Relaxed surfaces of KW2O4F5 (P2/c)

Miller indices refer to the conventional cell with roughly a = 7.5 Å, b = 6.3 Å, c = 14.3 Å, beta = 105.0°. A slab's termination, or an adsorbate's site, needn't be the most stable one. Unless it was free, the lattice is the bulk crystal's, which may come from another functional.

A (001) slab (20 F, 4 K, 16 O and 8 W atoms), relaxed in r2SCAN+rVV10 with the first 20 atoms held:
48
Lattice="6.3589 0 0 0 7.5322 0 0 0 30.1747" pbc="T T F"
F 2.979 1.006 12.839
F 2.979 4.772 12.839
O 4.761 2.823 13.314
O 4.761 6.589 13.314
W 4.701 0.842 13.598
W 4.701 4.608 13.598
F 0.21 1.006 13.681
F 0.21 4.772 13.681
O 2.014 2.87 14.939
O 2.014 6.636 14.939
O 4.345 0.907 15.235
O 4.345 4.673 15.235
F 6.149 2.771 16.493
F 6.149 6.538 16.493
W 1.658 2.935 16.577
W 1.658 6.702 16.577
O 1.598 0.954 16.861
O 1.598 4.72 16.861
F 3.38 2.771 17.336
F 3.38 6.538 17.336
O 4.348 0.98 7.771
O 4.348 4.746 7.771
F 0.237 0.891 9.343
F 0.237 4.657 9.343
W 4.715 1.024 9.411
W 4.715 4.79 9.411
O 4.764 2.834 9.718
O 4.764 6.6 9.718
F 2.967 0.894 10.16
F 2.967 4.66 10.16
F 5.332 0.948 11.526
F 5.332 4.714 11.526
K 1.256 2.845 11.615
K 1.256 6.611 11.615
K 5.103 0.932 18.56
F 1.027 2.829 18.649
K 5.103 4.698 18.56
F 1.027 6.595 18.649
F 3.392 2.883 20.015
F 3.392 6.649 20.015
O 1.595 0.943 20.457
O 1.595 4.71 20.457
W 1.644 2.753 20.764
F 6.121 2.886 20.832
W 1.644 6.519 20.764
F 6.121 6.652 20.832
O 2.011 2.797 22.404
O 2.011 6.563 22.404

A (001) slab (40 F, 8 K, 32 O and 16 W atoms), relaxed in r2SCAN+rVV10 with the first 52 atoms held:
96
Lattice="6.3589 0 0 0 7.5322 0 0 0 44.4933" pbc="T T F"
O 2.014 2.87 14.939
O 2.014 6.636 14.939
O 4.345 0.907 15.235
O 4.345 4.673 15.235
F 6.149 2.771 16.493
F 6.149 6.538 16.493
W 1.658 2.935 16.577
W 1.658 6.702 16.577
O 1.598 0.954 16.861
O 1.598 4.72 16.861
F 3.38 2.771 17.336
F 3.38 6.538 17.336
K 5.038 0.95 18.667
F 1.046 2.833 18.667
K 5.038 4.716 18.667
F 1.046 6.599 18.667
F 3.38 2.894 19.998
F 3.38 6.661 19.998
O 1.598 0.946 20.473
O 1.598 4.712 20.473
W 1.658 2.73 20.757
F 6.149 2.894 20.841
W 1.658 6.497 20.757
F 6.149 6.661 20.841
O 4.345 0.993 22.099
O 4.345 4.759 22.099
O 2.014 2.796 22.395
O 2.014 6.562 22.395
F 0.21 0.894 23.653
W 4.701 1.058 23.736
F 0.21 4.66 23.653
W 4.701 4.824 23.736
O 4.761 2.843 24.02
O 4.761 6.609 24.02
F 2.979 0.894 24.495
F 2.979 4.66 24.495
F 5.313 0.955 25.826
K 1.32 2.838 25.826
F 5.313 4.722 25.826
K 1.32 6.605 25.826
F 2.979 1.017 27.157
F 2.979 4.783 27.157
O 4.761 2.834 27.632
O 4.761 6.601 27.632
W 4.701 0.853 27.916
W 4.701 4.619 27.916
F 0.21 1.017 28
F 0.21 4.783 28
O 2.014 2.881 29.258
O 2.014 6.647 29.258
O 4.345 0.918 29.554
O 4.345 4.684 29.554
O 4.607 0.97 7.769
O 4.607 4.736 7.769
F 0.448 0.879 9.424
W 4.92 1.013 9.42
F 0.448 4.645 9.424
W 4.92 4.779 9.42
O 4.977 2.822 9.728
O 4.977 6.588 9.728
F 3.164 0.877 10.121
F 3.164 4.643 10.121
F 5.468 0.94 11.564
F 5.468 4.706 11.564
K 1.338 2.844 11.656
K 1.338 6.61 11.656
F 3.038 0.991 12.799
F 3.038 4.757 12.799
O 4.818 2.814 13.313
O 4.818 6.58 13.313
W 4.755 0.849 13.599
W 4.755 4.615 13.599
F 0.269 0.992 13.78
F 0.269 4.758 13.78
F 6.09 2.796 30.713
F 6.09 6.562 30.713
W 1.604 2.94 30.894
W 1.604 6.706 30.894
O 1.54 0.974 31.18
O 1.54 4.74 31.18
F 3.321 2.797 31.695
F 3.321 6.563 31.695
K 5.021 0.944 32.837
K 5.021 4.71 32.837
F 0.891 2.849 32.929
F 0.891 6.615 32.929
F 3.195 2.912 34.373
F 3.195 6.678 34.373
O 1.382 0.967 34.765
O 1.382 4.733 34.765
W 1.439 2.775 35.074
F 5.911 2.909 35.07
W 1.439 6.541 35.074
F 5.911 6.675 35.07
O 1.752 2.819 36.724
O 1.752 6.585 36.724
